Relaxed surfaces of YGePbSn (Cmcm)

Miller indices refer to the conventional cell with roughly a = 4.4 Å, b = 23.1 Å, c = 4.2 Å. A slab's termination, or an adsorbate's site, needn't be the most stable one. Unless it was free, the lattice is the bulk crystal's, which may come from another functional.

A (010) slab (2 Ge, 2 Pb, 2 Sn and 2 Y atoms), relaxed in r2SCAN:
8
Lattice="4.2134 0 0 0 4.3762 0 0 0 23.8321" pbc="T T F"
Pb 1.053 0 7.292
Sn 3.16 2.188 8.258
Y 3.16 0 10.484
Ge 1.053 2.188 10.968
Ge 3.16 2.188 12.864
Y 1.053 0 13.349
Sn 1.053 2.188 15.574
Pb 3.16 0 16.54

A (010) slab with O added as an adsorbate (4 Ge, 1 O, 4 Pb, 4 Sn and 4 Y atoms), relaxed in r2SCAN with the first 10 atoms held:
17
Lattice="4.2134 4.3762 0 -4.2134 4.3762 0 0 0 23.8321" pbc="T T F"
Pb -3.16 4.376 6.042
Pb 1.053 4.376 6.042
Sn -1.053 2.188 7.008
Sn -1.053 6.564 7.008
Y -1.053 4.376 9.234
Y 3.16 4.376 9.234
Ge 1.053 2.188 9.718
Ge 1.053 6.564 9.718
Ge -1.053 2.188 11.614
Ge -1.053 6.564 11.614
Y -3.202 4.308 12.172
Y 1.012 4.444 12.171
Sn 1.926 2.188 14.133
Sn -1.536 2.174 14.403
O -0.852 6.561 15.56
Pb -3.761 4.093 15.754
Pb 0.426 4.637 15.759

A (010) slab with O added as an adsorbate (4 Ge, 1 O, 4 Pb, 4 Sn and 4 Y atoms), relaxed in r2SCAN with the first 10 atoms held:
17
Lattice="4.2134 4.3762 0 -4.2134 4.3762 0 0 0 23.8321" pbc="T T F"
Pb -3.16 4.376 6.042
Pb 1.053 4.376 6.042
Sn -1.053 2.188 7.008
Sn -1.053 6.564 7.008
Y -1.053 4.376 9.234
Y 3.16 4.376 9.234
Ge 1.053 2.188 9.718
Ge 1.053 6.564 9.718
Ge -1.053 2.188 11.614
Ge -1.053 6.564 11.614
Y -3.16 4.376 12.101
Y 1.053 4.376 12.101
Sn 1.479 2.188 14.307
Sn 0.628 6.564 14.307
Pb -1.053 3.959 15.135
Pb 3.16 4.794 15.135
O -1.053 6.565 15.571

A (010) slab with O added as an adsorbate (4 Ge, 1 O, 4 Pb, 4 Sn and 4 Y atoms), relaxed in r2SCAN with the first 10 atoms held:
17
Lattice="4.2134 4.3762 0 -4.2134 4.3762 0 0 0 23.8321" pbc="T T F"
Pb -3.16 4.376 6.042
Pb 1.053 4.376 6.042
Sn -1.053 2.188 7.008
Sn -1.053 6.564 7.008
Y -1.053 4.376 9.234
Y 3.16 4.376 9.234
Ge 1.053 2.188 9.718
Ge 1.053 6.564 9.718
Ge -1.053 2.188 11.614
Ge -1.053 6.564 11.614
Y -3.16 4.468 12.121
Y 1.053 4.3 12.167
Sn 1.053 6.585 14.248
Sn 1.053 2.189 14.565
Pb -1.259 4.27 15.716
Pb 3.366 4.27 15.716
O 1.053 7.307 16.165

A (010) slab (4 Ge, 4 Pb, 4 Sn and 4 Y atoms), relaxed in r2SCAN with the first 10 atoms held:
16
Lattice="4.2134 4.3762 0 -4.2134 4.3762 0 0 0 23.8321" pbc="T T F"
Pb -3.16 4.376 6.042
Pb 1.053 4.376 6.042
Sn -1.053 2.188 7.008
Sn -1.053 6.564 7.008
Y -1.053 4.376 9.234
Y 3.16 4.376 9.234
Ge 1.053 2.188 9.718
Ge 1.053 6.564 9.718
Ge -1.053 2.188 11.614
Ge -1.053 6.564 11.614
Y -3.16 4.376 12.213
Y 1.053 4.376 12.213
Sn -1.061 2.188 14.324
Sn -1.055 6.564 14.325
Pb -3.162 4.38 15.537
Pb 1.051 4.372 15.537
